Relaxed point defects in CaSb2O6 (P-31m)

Each is one defect in a periodic cell, named by the atoms that it adds and removes. Nearby atoms may have rearranged, and its site needn't be the most stable one. Unless it was free, the lattice is the bulk crystal's, which may come from another functional.

One Ca vacancy (Ca7O48Sb16, net moment 2 μB), relaxed in r2SCAN:
71
Lattice="0 0 10.063 5.2568 9.105 0 -10.5136 0 0" pbc="T T T"
Ca -5.257 0 0
Ca -2.628 4.553 0
Ca 2.628 4.553 0
O -8.51 0 1.411
O -6.211 1.677 1.431
O -1.002 1.735 1.411
O -3.603 2.888 1.431
O -5.956 4.54 1.431
O -0.7 4.565 1.431
O 1.653 6.217 1.431
O -0.954 7.428 1.431
O 4.255 7.37 1.411
O -3.362 0 1.452
O 1.681 2.911 1.452
O -3.576 6.194 1.452
Sb -7.879 1.513 2.504
Sb -2.627 1.525 2.504
Sb -5.257 3.035 2.526
Sb -0.007 3.038 2.504
Sb -5.264 6.067 2.504
Sb 0 6.07 2.526
Sb -2.623 7.592 2.504
Sb 2.63 7.58 2.504
O -7.197 0 3.634
O -1.908 0 3.581
O -4.279 1.68 3.613
O 0.954 1.652 3.581
O -6.919 2.866 3.613
O -1.658 2.872 3.634
O 0.685 4.546 3.613
O -4.572 4.559 3.613
O -1.662 6.239 3.613
O 3.599 6.233 3.634
O 0.977 7.425 3.613
O -4.303 7.453 3.581
Ca -5.257 0 5.032
Ca 0 0 5.032
Ca -2.628 4.553 5.032
Ca 2.628 4.553 5.032
O -3.316 0 6.429
O -6.234 1.68 6.45
O -3.594 2.866 6.45
O 1.658 2.872 6.429
O -0.685 4.546 6.45
O -5.942 4.559 6.45
O -3.599 6.233 6.429
O 1.662 6.239 6.45
O -0.977 7.425 6.45
O -8.606 0 6.482
O -0.954 1.652 6.482
O 4.303 7.453 6.482
Sb -5.257 3.035 7.537
Sb 0 6.07 7.537
Sb -7.886 1.525 7.559
Sb -2.634 1.513 7.559
Sb 0.007 3.038 7.559
Sb -5.25 6.067 7.559
Sb -2.63 7.58 7.559
Sb 2.623 7.592 7.559
O -7.152 0 8.611
O -4.303 1.677 8.632
O -6.91 2.888 8.632
O -1.681 2.911 8.611
O -4.557 4.54 8.632
O 0.7 4.565 8.632
O -1.653 6.217 8.632
O 3.576 6.194 8.611
O 0.954 7.428 8.632
O -2.003 0 8.652
O 1.002 1.735 8.652
O -4.255 7.37 8.652
